Relaxed surfaces of LaTh2N3O (Pnma)

Miller indices refer to the conventional cell with roughly a = 10.6 Å, b = 3.6 Å, c = 12.4 Å. A slab's termination, or an adsorbate's site, needn't be the most stable one. Unless it was free, the lattice is the bulk crystal's, which may come from another functional.

A (001) slab (4 La, 12 N, 4 O and 8 Th atoms), relaxed in r2SCAN+rVV10:
28
Lattice="3.6484 0 0 0 10.5403 0 0 0 27.4167" pbc="T T F"
O 0.912 6.619 8.268
Th 0.912 4.52 9.04
Th 2.736 0.72 9.146
N 0.912 9.747 9.171
La 2.736 7.769 9.262
N 0.912 2.317 9.687
N 2.736 5.06 10.173
N 2.736 0.389 11.342
N 0.912 7.515 11.499
La 2.736 2.742 11.954
Th 0.912 9.79 12.177
Th 2.736 6.195 12.341
N 0.912 4.409 12.715
O 0.912 1.371 13.62
O 2.736 9.17 13.797
N 2.736 6.132 14.702
Th 0.912 4.345 15.075
Th 2.736 0.751 15.24
La 0.912 7.798 15.463
N 2.736 3.025 15.918
N 0.912 10.152 16.075
N 0.912 5.48 17.243
N 2.736 8.223 17.73
N 2.736 0.793 18.245
La 0.912 2.771 18.155
Th 0.912 9.82 18.271
Th 2.736 6.021 18.377
O 2.736 3.921 19.149

A (100) slab (4 La, 12 N, 4 O and 8 Th atoms), relaxed in r2SCAN+rVV10:
28
Lattice="3.6484 0 0 0 12.2303 0 0 0 26.1802" pbc="T T F"
La 2.736 10.898 7.979
N 2.736 0.77 8.149
O 2.736 6.479 9.319
Th 0.912 1.381 9.492
N 0.912 10.918 9.485
Th 0.912 7.817 9.908
N 0.912 3.487 10.43
N 2.736 8.702 10.948
Th 2.736 4.744 10.97
N 2.736 1 11.313
Th 2.736 10.908 11.595
O 0.912 6.441 11.744
La 0.912 1.864 12.9
N 0.912 10.21 12.947
N 2.736 4.095 13.233
La 2.736 7.979 13.28
O 2.736 0.325 14.436
Th 0.912 4.793 14.586
N 0.912 7.115 14.868
N 0.912 2.586 15.232
Th 0.912 10.859 15.211
N 2.736 9.602 15.75
Th 2.736 1.702 16.272
N 2.736 4.802 16.696
Th 2.736 7.496 16.688
O 0.912 0.363 16.861
N 0.912 6.885 18.031
La 0.912 4.783 18.201

A (001) slab (8 La, 24 N, 8 O and 16 Th atoms), relaxed in r2SCAN+rVV10 with the first 30 atoms held:
56
Lattice="3.6484 0 0 0 10.5403 0 0 0 39.647" pbc="T T F"
O 0.912 1.393 13.482
O 2.736 9.148 13.935
N 2.736 6.092 14.762
Th 0.912 4.376 15.098
Th 2.736 0.753 15.196
La 0.912 7.905 15.481
N 2.736 2.945 15.991
N 0.912 10.409 16.201
N 0.912 5.139 17.33
N 2.736 8.215 17.541
La 0.912 2.635 18.051
Th 2.736 6.023 18.335
Th 0.912 9.647 18.434
N 2.736 0.821 18.77
O 2.736 3.878 19.597
O 0.912 6.663 20.05
N 0.912 9.719 20.877
Th 2.736 0.894 21.213
Th 0.912 4.517 21.312
La 2.736 7.905 21.596
N 0.912 2.325 22.106
N 2.736 5.401 22.317
N 2.736 0.131 23.446
N 0.912 7.595 23.656
La 2.736 2.635 24.166
Th 2.736 6.164 24.549
Th 0.912 9.787 24.451
N 0.912 4.449 24.885
O 0.912 1.393 25.712
O 2.736 9.148 26.165
O 0.912 6.609 8.283
Th 2.736 0.706 9.137
Th 0.912 4.514 9.071
N 0.912 9.737 9.169
La 2.736 7.754 9.278
N 0.912 2.296 9.695
N 2.736 5.076 10.188
N 2.736 0.337 11.328
N 0.912 7.517 11.527
La 2.736 2.717 11.966
Th 0.912 9.786 12.156
Th 2.736 6.18 12.374
N 0.912 4.434 12.711
N 2.736 6.106 26.936
Th 0.912 4.361 27.273
Th 2.736 0.754 27.491
La 0.912 7.824 27.681
N 2.736 3.023 28.12
N 0.912 10.203 28.319
N 0.912 5.464 29.459
N 2.736 8.244 29.952
La 0.912 2.786 30.369
N 2.736 0.804 30.478
Th 0.912 9.834 30.51
Th 2.736 6.026 30.576
O 2.736 3.932 31.364
